Relaxed crystal structures

LiFeO2 (Fd-3m), relaxed in r2SCANh:
{"group": "Fd-3m", "origin": 2, "cell": {"a": 8.32}, "sites": [["Li", "16c", 0, 0, 0], ["Fe", "16d", 0.5, 0.5, 0.5], ["O", "32e", 0.2563, 0.2563, 0.2563]]}

LiFeO2 (Pnma), relaxed in r2SCAN+U:
{"group": "Pnma", "cell": {"a": 9.719, "b": 2.932, "c": 4.998}, "sites": [["Li", "4c", 0.8998, 0.25, 0.4144], ["Fe", "4c", 0.1341, 0.25, 1.0771], ["O", "4c", 0.757, 0.25, 0.1036], ["O", "4c", 0.989, 0.25, 0.7671]]}

Li3Fe5O8 (P21/m), relaxed in r2SCAN+U:
{"group": "P2_1/m", "cell": {"a": 5.969, "b": 5.977, "c": 8.49, "beta": 90.16}, "sites": [["Li", "2a", 0, 0, 0], ["Li", "2e", 0.2316, 0.25, 0.764], ["Li", "2e", 0.7632, 0.25, 0.7627], ["Fe", "2b", 0.5, 0, 0], ["Fe", "2c", 0, 0, 0.5], ["Fe", "2d", 0.5, 0, 0.5], ["Fe", "2e", 0.2405, 0.25, 0.2445], ["Fe", "2e", 0.7572, 0.25, 0.2416], ["O", "2e", 0.2669, 0.25, 0.0052], ["O", "2e", 0.2684, 0.25, 0.4859], ["O", "2e", 0.7345, 0.25, 0.0039], ["O", "2e", 0.7637, 0.25, 0.4864], ["O", "4f", 0.0004, 0.0155, 0.2454], ["O", "4f", 0.4976, 0.514, 0.7597]]}

Li12Fe16SiO32 (P-43m), relaxed in r2SCAN+U:
{"group": "P-43m", "cell": {"a": 8.364}, "sites": [["Si", "1a", 0, 0, 0], ["Li", "12i", 0.6346, 0.6346, 0.1251], ["Fe", "4e", 0.6265, 0.6265, 0.6265], ["Fe", "12i", 0.1215, 0.1215, 0.625], ["O", "4e", 0.8855, 0.8855, 0.8855], ["O", "12i", 0.3615, 0.3615, 0.8703], ["O", "4e", 0.3815, 0.3815, 0.3815], ["O", "12i", 0.8807, 0.8807, 0.3876]]}

Li7Fe11O20 (C2/m), relaxed in r2SCAN+U:
{"group": "C2/m", "cell": {"a": 19.643, "b": 5.93, "c": 14.511, "beta": 119.43}, "sites": [["Li", "8j", 0.847, 0.259, 0.394], ["Li", "8j", 0.4548, 0.2391, 0.8028], ["Li", "4i", 0.1008, 0, 0.402], ["Li", "4i", 0.2004, 0, 0.2977], ["Li", "2b", 0, 0.5, 0], ["Li", "2c", 0, 0, 0.5], ["Fe", "4i", 0.3018, 0, 0.0777], ["Fe", "8j", 0.149, 0.2503, 0.1004], ["Fe", "8j", 0.9503, 0.2547, 0.301], ["Fe", "4f", 0.25, 0.25, 0.5], ["Fe", "4i", 0.7984, 0, 0.2025], ["Fe", "4i", 0.6008, 0, 0.4028], ["Fe", "4i", 0.9017, 0, 0.0992], ["Fe", "4i", 0.6982, 0, 0.3012], ["Fe", "2a", 0, 0, 0], ["Fe", "2d", 0, 0.5, 0.5], ["O", "4i", 0.1964, 0, 0.0483], ["O", "4i", 0.794, 0, 0.4482], ["O", "4i", 0.3966, 0, 0.8515], ["O", "4i", 0.9919, 0, 0.2465], ["O", "4i", 0.5927, 0, 0.6459], ["O", "4i", 0.2998, 0, 0.9455], ["O", "4i", 0.8979, 0, 0.3397], ["O", "4i", 0.4976, 0, 0.7379], ["O", "4i", 0.1018, 0, 0.1444], ["O", "4i", 0.7007, 0, 0.5458], ["O", "8j", 0.3512, 0.2645, 0.1525], ["O", "8j", 0.9529, 0.2614, 0.5541], ["O", "8j", 0.5533, 0.2699, 0.9558], ["O", "8j", 0.152, 0.2631, 0.3549], ["O", "8j", 0.7563, 0.2728, 0.7558]]}
